Relaxed surfaces of Sc5Zr3N8 (R-3m)

Miller indices refer to the conventional cell with roughly a = 6.4 Å, c = 15.8 Å. A slab's termination, or an adsorbate's site, needn't be the most stable one. Unless it was free, the lattice is the bulk crystal's, which may come from another functional.

A (11-26) slab (48 N, 30 Sc and 18 Zr atoms), relaxed in r2SCAN+rVV10 with the first 32 atoms held:
96
Lattice="9.0419 0 0 4.5198 10.1101 0 0 0 26.1281" pbc="T T F"
Sc 2.262 3.034 11.549
N 4.527 3.038 11.547
Zr 6.783 3.034 11.549
Sc 4.522 8.089 11.549
Sc 9.043 8.089 11.549
N 11.303 8.091 11.543
N 9.039 3.03 11.551
N 6.783 8.087 11.554
N 2.264 1.012 12.558
Sc 4.523 1.012 12.56
N 6.783 1.012 12.561
Zr 9.044 1.012 12.56
N 4.527 6.065 12.556
Zr 6.783 6.067 12.56
N 9.039 6.069 12.563
Sc 11.304 6.067 12.56
N 2.263 4.043 13.576
Sc 4.523 4.045 13.57
N 6.783 4.047 13.565
Sc 9.044 4.045 13.57
N 4.527 9.104 13.569
Zr 6.783 9.1 13.57
N 9.039 9.096 13.572
Sc 11.304 9.1 13.57
Zr 2.263 2.023 14.581
N 4.52 2.025 14.585
Sc 6.784 2.023 14.581
N 9.049 2.021 14.578
Sc 4.523 7.078 14.581
N 6.783 7.078 14.583
Zr 9.044 7.078 14.581
N 11.305 7.079 14.58
N 4.499 0.876 7.55
Zr 2.22 0.885 7.634
Sc 6.821 0.876 7.621
N 9.084 0.88 7.572
Sc 4.598 5.919 7.61
N 6.786 5.934 7.601
Sc 8.971 5.922 7.627
N 11.306 5.938 7.594
N 11.309 9.16 8.547
Zr 2.241 4.13 8.596
N 4.522 4.119 8.559
Sc 6.797 4.117 8.623
N 9.055 4.118 8.574
Sc 4.525 9.171 8.643
N 6.789 9.194 8.562
Zr 9.042 9.195 8.629
N 2.252 1.993 9.425
N 6.791 2.018 9.434
Sc 4.538 2.081 9.414
Sc 9.028 2.068 9.441
N 4.533 7.072 9.433
Sc 6.783 7.106 9.449
N 9.034 7.071 9.441
Zr 11.306 7.134 9.406
N 0.006 0.002 10.55
N 4.52 0.001 10.521
N 2.26 5.049 10.51
N 6.789 5.066 10.541
Sc 2.254 0.006 10.605
Zr 6.794 0.011 10.591
Zr 4.528 5.052 10.587
Sc 9.038 5.064 10.594
Zr 2.266 5.038 15.54
Sc 6.778 5.043 15.525
Sc 4.524 10.107 15.532
Sc 9.039 10.103 15.535
N 6.785 0.004 15.617
N 4.523 5.049 15.588
N 9.043 5.045 15.58
N 6.781 10.099 15.582
N 2.247 3.035 16.705
Zr 4.505 2.992 16.702
Sc 9.056 3.002 16.67
N 6.794 3.068 16.701
Zr 11.285 8.019 16.713
N 4.533 8.106 16.709
Sc 6.797 8.051 16.664
N 9.027 8.085 16.692
Sc 2.275 0.938 17.486
Zr 6.763 0.924 17.508
Sc 4.526 5.992 17.506
Sc 9.04 5.988 17.502
N 4.518 0.942 17.554
N 9.041 0.918 17.566
N 6.784 5.975 17.557
N 11.297 6.006 17.567
Sc 2.233 4.198 18.51
N 4.546 4.178 18.542
Zr 6.814 4.199 18.494
Zr 4.586 9.239 18.491
Sc 8.984 9.236 18.489
N 9.002 4.186 18.564
N 6.746 9.227 18.564
N 11.32 9.226 18.568

A (12-32) slab (48 N, 30 Sc and 18 Zr atoms), relaxed in r2SCAN+rVV10 with the first 32 atoms held:
96
Lattice="9.0419 0 0 -4.5177 10.1081 0 0 0 26.1268" pbc="T T F"
Zr 2.261 2.022 11.548
N 4.517 2.024 11.544
Sc 6.782 2.022 11.548
N -2.259 7.077 11.547
Zr 0.002 7.076 11.548
N 2.264 7.075 11.548
Sc 4.523 7.076 11.548
N 0.005 2.02 11.552
Sc 0.001 4.044 12.559
N 2.261 4.038 12.561
Sc 4.522 4.044 12.559
N 6.783 4.049 12.557
Sc -2.258 9.098 12.559
N 0.007 9.094 12.557
Zr 2.263 9.098 12.559
N 4.52 9.101 12.561
Zr 0 1.011 13.57
N 2.261 1.01 13.57
Sc 4.521 1.011 13.57
N 6.78 1.013 13.569
Zr -2.259 6.065 13.57
N -0.002 6.067 13.566
Sc 2.262 6.065 13.57
N 4.527 6.064 13.574
N 0.005 3.029 14.579
Zr 2.261 3.033 14.581
N 4.517 3.037 14.583
Sc 6.782 3.033 14.581
N -2.258 8.082 14.583
Sc 0.002 8.087 14.581
N 2.263 8.093 14.579
Sc 4.523 8.087 14.581
N -2.292 9.233 7.539
N -0.039 4.182 7.566
Sc 2.235 4.198 7.639
N 4.546 4.175 7.588
Zr 6.817 4.194 7.622
Sc 0.01 9.236 7.637
N 2.29 9.216 7.583
Zr 4.517 9.239 7.637
N -2.257 5.979 8.55
N 0.002 0.916 8.563
Zr 2.278 0.919 8.632
N 4.517 0.94 8.575
Sc 6.766 0.939 8.642
Sc 0.022 5.983 8.628
N 2.257 6.004 8.588
Sc 4.498 5.987 8.623
Zr 4.508 2.989 9.43
N 6.793 3.046 9.419
N 2.247 3.052 9.44
Sc -2.243 8.034 9.445
Zr 2.244 8.032 9.434
N 0 8.082 9.432
N 4.522 8.103 9.414
Sc 0.014 3.001 9.461
N -0.001 5.043 10.55
N 4.527 5.047 10.542
N -2.258 10.101 10.521
N 2.265 10.097 10.541
Sc 2.265 5.033 10.599
Zr 6.778 5.045 10.596
Sc 0.011 10.099 10.594
Sc 4.516 10.105 10.599
Sc 2.249 0.015 15.529
Sc -0.009 5.062 15.535
Zr 4.531 5.052 15.541
Zr 2.273 10.105 15.531
N 0.001 0.002 15.58
N 4.52 0.001 15.609
N -2.256 5.056 15.593
N 2.256 5.062 15.611
N 2.25 2.009 16.685
N 6.788 2.003 16.713
Sc 0.009 2.068 16.688
Sc 4.512 2.08 16.713
Zr -2.261 7.115 16.711
N -0.004 7.07 16.695
Sc 2.262 7.122 16.696
N 4.521 7.071 16.701
Zr 2.242 4.136 17.522
Sc 6.797 4.111 17.51
Zr -0.023 9.195 17.502
Sc 4.542 9.171 17.487
N 0.013 4.118 17.556
N 4.514 4.118 17.572
N -2.255 9.165 17.555
N 2.263 9.18 17.595
Sc 2.221 0.881 18.49
Zr 6.824 0.878 18.509
N -2.259 5.945 18.511
Sc -0.006 5.919 18.504
Sc 4.527 5.916 18.521
N -0.036 0.881 18.557
N 4.55 0.878 18.579
N 2.261 5.924 18.558
